Relaxed crystal structures

ErMo6S8 (R-3), relaxed in r2SCAN:
{"group": "R-3", "cell": {"a": 9.129, "c": 11.272}, "sites": [["Er", "3a", 0, 0, 0], ["Mo", "18f", 0.0183, 0.1757, 0.402], ["S", "6c", 0, 0, 0.2369], ["S", "18f", 0.0029, 0.6213, 0.7486]]}

CdMo6Se8 (R-3), relaxed in r2SCAN:
{"group": "R-3", "cell": {"a": 9.802, "c": 11.363}, "sites": [["Cd", "3a", 0, 0, 0], ["Mo", "18f", 0.0164, 0.1658, 0.4028], ["Se", "6c", 0, 0, 0.2271], ["Se", "18f", 0.0092, 0.3806, 0.255]]}

SnMo6S8 (R-3), relaxed in r2SCAN:
{"group": "R-3", "cell": {"a": 9.269, "c": 11.424}, "sites": [["Sn", "3a", 0, 0, 0], ["Mo", "18f", 0.0136, 0.1719, 0.4029], ["S", "6c", 0, 0, 0.2419], ["S", "18f", 0.0088, 0.3769, 0.2513]]}

Mo3S3Cl (R-3), relaxed in r2SCAN:
{"group": "R-3", "cell": {"a": 9.478, "c": 10.58}, "sites": [["Mo", "18f", 0.0132, 0.1699, 0.3949], ["Cl", "6c", 0, 0, 0.208], ["S", "18f", 0.0221, 0.3858, 0.2548]]}

TlMo6Se8 (R-3), relaxed in r2SCAN:
{"group": "R-3", "cell": {"a": 9.719, "c": 12.256}, "sites": [["Tl", "3a", 0, 0, 0], ["Mo", "18f", 0.0103, 0.1629, 0.4099], ["Se", "6c", 0, 0, 0.2478], ["Se", "18f", 0.0124, 0.3695, 0.25]]}

TlMo6S8 (R-3), relaxed in r2SCAN:
{"group": "R-3", "cell": {"a": 9.35, "c": 11.721}, "sites": [["Tl", "3a", 0, 0, 0], ["Mo", "18f", 0.0085, 0.168, 0.4048], ["S", "6c", 0, 0, 0.2489], ["S", "18f", 0.0186, 0.3727, 0.2499]]}

PbMo6S8 (R-3), relaxed in r2SCAN:
{"group": "R-3", "cell": {"a": 9.314, "c": 11.544}, "sites": [["Pb", "3a", 0, 0, 0], ["Mo", "18f", 0.0134, 0.1709, 0.4045], ["S", "6c", 0, 0, 0.2455], ["S", "18f", 0.0111, 0.3774, 0.2521]]}
